Relaxed crystal structures

GdMg2Cu9 (P63/mmc), relaxed in r2SCAN:
{"group": "P6_3/mmc", "cell": {"a": 4.976, "c": 16.021}, "sites": [["Gd", "2c", "1/3", "2/3", 0.25], ["Mg", "4f", "1/3", "2/3", 0.0319], ["Cu", "2a", 0, 0, 0], ["Cu", "2b", 0, 0, 0.25], ["Cu", "2d", "1/3", "2/3", 0.75], ["Cu", "12k", 0.1678, 0.3356, 0.6232]]}

UCu5In (Pnma), relaxed in r2SCAN:
{"group": "Pnma", "cell": {"a": 8.229, "b": 4.976, "c": 10.563}, "sites": [["U", "4c", 0.2486, 0.25, 0.0612], ["Cu", "4c", 0.0837, 0.25, 0.5161], ["Cu", "4c", 0.1799, 0.25, 0.7431], ["Cu", "4c", 0.4383, 0.25, 0.6077], ["Cu", "8d", 0.0701, 0.0007, 0.3133], ["In", "4c", 0.3645, 0.25, 0.364]]}

GdCu9In2 (P4/mbm), relaxed in r2SCAN:
{"group": "P4/mbm", "cell": {"a": 8.4, "c": 4.933}, "sites": [["Gd", "2a", 0, 0, 0], ["Cu", "2c", 0, 0.5, 0.5], ["Cu", "8j", 0.0643, 0.2049, 0.5], ["Cu", "8k", 0.1764, 0.6764, 0.2469], ["In", "4g", 0.3762, 0.8762, 0]]}

Ti16Cu32H (Fmm2), no spin, relaxed in r2SCAN:
{"group": "Fmm2", "cell": {"a": 17.456, "b": 15.939, "c": 9.055}, "sites": [["Ti", "4a", 0, 0, 0.1], ["Ti", "4a", 0, 0, 0.6068], ["Ti", "8c", 0, 0.2537, 0.3532], ["Ti", "8d", 0.2506, 0, 0.1063], ["Ti", "8b", 0.25, 0.25, 0.3565], ["Ti", "8d", 0.1229, 0, 0.3931], ["Ti", "8d", 0.1254, 0, 0.892], ["Ti", "16e", 0.1249, 0.2496, 0.1432], ["Cu", "8c", 0, 0.0985, 0.3366], ["Cu", "8c", 0, 0.0859, 0.8434], ["Cu", "8c", 0, 0.1636, 0.0905], ["Cu", "8c", 0, 0.1638, 0.5923], ["Cu", "16e", 0.249, 0.0862, 0.3462], ["Cu", "16e", 0.25, 0.1633, 0.0961], ["Cu", "16e", 0.1251, 0.0863, 0.1536], ["Cu", "16e", 0.1252, 0.0872, 0.6538], ["Cu", "16e", 0.1254, 0.1643, 0.4039], ["Cu", "16e", 0.1258, 0.1627, 0.9042], ["H", "4a", 0, 0, 0.3935]]}

LiGdCu4 (F-43m), relaxed in r2SCAN:
{"group": "F-43m", "cell": {"a": 7.113}, "sites": [["Li", "4a", 0, 0, 0], ["Gd", "4c", 0.25, 0.25, 0.25], ["Cu", "16e", 0.6268, 0.6268, 0.6268]]}

GdMgCu4 (F-43m), relaxed in r2SCAN:
{"group": "F-43m", "cell": {"a": 7.191}, "sites": [["Mg", "4a", 0, 0, 0], ["Gd", "4c", 0.25, 0.25, 0.25], ["Cu", "16e", 0.6266, 0.6266, 0.6266]]}
